Relaxed surfaces of Zn2MoO4 (P4122)

Miller indices refer to the conventional cell with roughly a = 6.0 Å, c = 8.3 Å. A slab's termination, or an adsorbate's site, needn't be the most stable one. Unless it was free, the lattice is the bulk crystal's, which may come from another functional.

A (110) slab (8 Mo, 32 O and 16 Zn atoms), relaxed in RPBE:
56
Lattice="8.7582 0 0 0 8.4236 0 0 0 24.8913" pbc="T T F"
O 7.718 0.191 7.082
O 1.04 6.126 7.082
Mo 0.892 6.326 8.744
Mo 7.867 8.416 8.744
Zn 4.379 7.371 8.803
O 5.694 0.203 9.046
O 3.064 6.115 9.046
O 7.635 6.43 9.049
O 1.123 8.311 9.049
Zn 5.173 2.228 9.245
Zn 3.585 4.09 9.245
O 7.885 1.914 9.327
O 0.874 4.404 9.327
Zn 2.098 0.614 10.539
Zn 6.661 5.704 10.539
O 7.711 0.118 11.168
O 5.749 2.207 11.246
Mo 7.86 2.276 11.191
Mo 0.898 4.042 11.191
O 3.009 4.11 11.246
O 1.047 6.199 11.168
Zn 5.652 0.126 11.353
O 1.141 2.047 11.366
O 7.617 4.27 11.366
Zn 3.107 6.192 11.353
O 5.247 6.387 11.59
O 3.511 8.355 11.59
Zn 4.379 3.159 12.443
Zn 0 7.371 12.449
O 7.89 2.175 13.301
O 0.868 4.143 13.301
O 5.52 0.059 13.525
Zn 1.272 1.98 13.539
Zn 7.486 4.338 13.539
O 3.238 6.259 13.525
O 7.388 6.419 13.646
O 1.37 8.322 13.646
O 3.332 1.988 13.723
O 5.426 4.33 13.723
Mo 5.277 6.488 13.701
Mo 3.481 8.253 13.701
Zn 6.477 1.492 14.352
Zn 2.282 4.825 14.352
O 3.506 0.192 15.564
O 5.253 6.126 15.564
Zn 7.964 6.44 15.646
Zn 0.794 8.302 15.646
O 1.315 1.903 15.845
O 5.502 2.218 15.842
O 3.256 4.099 15.842
O 7.444 4.415 15.845
Mo 3.487 2.114 16.147
Zn 0 3.159 16.088
Mo 5.271 4.204 16.147
O 3.339 1.915 17.81
O 5.419 4.403 17.81

A (110) slab with N added as an adsorbate (8 Mo, 1 N, 32 O and 16 Zn atoms, net moment 1 μB), relaxed in RPBE with the first 41 atoms held:
57
Lattice="0 8.4236 0 -8.7582 0 0 0 0 24.8913" pbc="T T F"
O -1.04 0.191 5.832
O -7.718 6.126 5.832
Mo -7.867 6.326 7.494
Mo -0.892 8.416 7.494
Zn -4.379 7.371 7.553
O -3.064 0.203 7.796
O -5.694 6.115 7.796
O -1.123 6.43 7.799
O -7.635 8.311 7.799
Zn -3.585 2.228 7.995
Zn -5.173 4.09 7.995
O -0.874 1.914 8.077
O -7.885 4.404 8.077
Zn -6.661 0.614 9.289
Zn -2.098 5.704 9.289
O -1.047 0.118 9.918
Mo -0.898 2.276 9.941
Mo -7.86 4.042 9.941
O -7.711 6.199 9.918
O -3.009 2.207 9.996
O -5.749 4.11 9.996
Zn -3.107 0.126 10.103
O -7.617 2.047 10.116
O -1.141 4.27 10.116
Zn -5.652 6.192 10.103
O -3.511 6.387 10.34
O -5.247 8.355 10.34
Zn -4.379 3.159 11.193
Zn 0 7.371 11.199
O -0.868 2.175 12.051
O -7.89 4.143 12.051
O -3.238 0.059 12.275
Zn -7.486 1.98 12.289
Zn -1.272 4.338 12.289
O -5.52 6.259 12.275
O -1.37 6.419 12.396
O -7.388 8.322 12.396
O -5.426 1.988 12.473
O -3.332 4.33 12.473
Mo -3.481 6.488 12.451
Mo -5.277 8.253 12.451
Zn -6.486 4.756 13.121
Zn -2.003 1.207 13.331
Zn -8.072 0.068 14.212
O -5.302 0.148 14.27
O -3.391 6.195 14.409
O -7.386 2.069 14.466
O -3.402 2.137 14.52
O -1.451 3.96 14.544
O -5.459 4.117 14.569
Mo -5.371 2.146 14.896
Mo -3.409 4.048 14.89
N -0.998 0.461 15.01
Zn -0.469 2.438 15.146
Zn -2.16 7.447 15.074
O -5.502 1.86 16.552
O -3.319 4.318 16.557

A (110) slab with N added as an adsorbate (8 Mo, 1 N, 32 O and 16 Zn atoms, net moment 1 μB), relaxed in RPBE with the first 41 atoms held:
57
Lattice="0 8.4236 0 -8.7582 0 0 0 0 24.8913" pbc="T T F"
O -1.04 0.191 5.832
O -7.718 6.126 5.832
Mo -7.867 6.326 7.494
Mo -0.892 8.416 7.494
Zn -4.379 7.371 7.553
O -3.064 0.203 7.796
O -5.694 6.115 7.796
O -1.123 6.43 7.799
O -7.635 8.311 7.799
Zn -3.585 2.228 7.995
Zn -5.173 4.09 7.995
O -0.874 1.914 8.077
O -7.885 4.404 8.077
Zn -6.661 0.614 9.289
Zn -2.098 5.704 9.289
O -1.047 0.118 9.918
Mo -0.898 2.276 9.941
Mo -7.86 4.042 9.941
O -7.711 6.199 9.918
O -3.009 2.207 9.996
O -5.749 4.11 9.996
Zn -3.107 0.126 10.103
O -7.617 2.047 10.116
O -1.141 4.27 10.116
Zn -5.652 6.192 10.103
O -3.511 6.387 10.34
O -5.247 8.355 10.34
Zn -4.379 3.159 11.193
Zn 0 7.371 11.199
O -0.868 2.175 12.051
O -7.89 4.143 12.051
O -3.238 0.059 12.275
Zn -7.486 1.98 12.289
Zn -1.272 4.338 12.289
O -5.52 6.259 12.275
O -1.37 6.419 12.396
O -7.388 8.322 12.396
O -5.426 1.988 12.473
O -3.332 4.33 12.473
Mo -3.481 6.488 12.451
Mo -5.277 8.253 12.451
Zn -6.443 4.771 13.066
Zn -1.85 0.942 13.522
O -5.268 0.163 14.273
O -3.488 6.156 14.297
Zn -7.978 0.128 14.351
O -7.327 2.101 14.519
O -3.241 2.232 14.465
O -5.457 4.127 14.578
O -1.308 4.463 14.597
Zn -1.259 6.53 14.586
Mo -5.214 2.16 14.841
Mo -3.456 4.155 14.844
Zn -8.75 3.208 14.855
N -0.97 8.356 14.992
O -5.351 1.894 16.496
O -3.308 4.361 16.508

A (110) slab (8 Mo, 32 O and 16 Zn atoms), relaxed in RPBE with the first 41 atoms held:
56
Lattice="0 8.4236 0 -8.7582 0 0 0 0 24.8913" pbc="T T F"
O -1.04 0.191 5.832
O -7.718 6.126 5.832
Mo -7.867 6.326 7.494
Mo -0.892 8.416 7.494
Zn -4.379 7.371 7.553
O -3.064 0.203 7.796
O -5.694 6.115 7.796
O -1.123 6.43 7.799
O -7.635 8.311 7.799
Zn -3.585 2.228 7.995
Zn -5.173 4.09 7.995
O -0.874 1.914 8.077
O -7.885 4.404 8.077
Zn -6.661 0.614 9.289
Zn -2.098 5.704 9.289
O -1.047 0.118 9.918
Mo -0.898 2.276 9.941
Mo -7.86 4.042 9.941
O -7.711 6.199 9.918
O -3.009 2.207 9.996
O -5.749 4.11 9.996
Zn -3.107 0.126 10.103
O -7.617 2.047 10.116
O -1.141 4.27 10.116
Zn -5.652 6.192 10.103
O -3.511 6.387 10.34
O -5.247 8.355 10.34
Zn -4.379 3.159 11.193
Zn 0 7.371 11.199
O -0.868 2.175 12.051
O -7.89 4.143 12.051
O -3.238 0.059 12.275
Zn -7.486 1.98 12.289
Zn -1.272 4.338 12.289
O -5.52 6.259 12.275
O -1.37 6.419 12.396
O -7.388 8.322 12.396
O -5.426 1.988 12.473
O -3.332 4.33 12.473
Mo -3.481 6.488 12.451
Mo -5.277 8.253 12.451
Zn -2.279 1.488 13.102
Zn -6.474 4.823 13.097
O -5.247 0.194 14.314
O -3.505 6.127 14.316
Zn -0.804 6.447 14.397
Zn -7.974 8.305 14.393
O -7.447 1.903 14.595
O -3.254 2.22 14.59
O -5.501 4.1 14.59
O -1.314 4.417 14.598
Zn -0.001 3.16 14.836
Mo -5.268 2.115 14.894
Mo -3.487 4.204 14.896
O -5.415 1.917 16.557
O -3.343 4.4 16.56
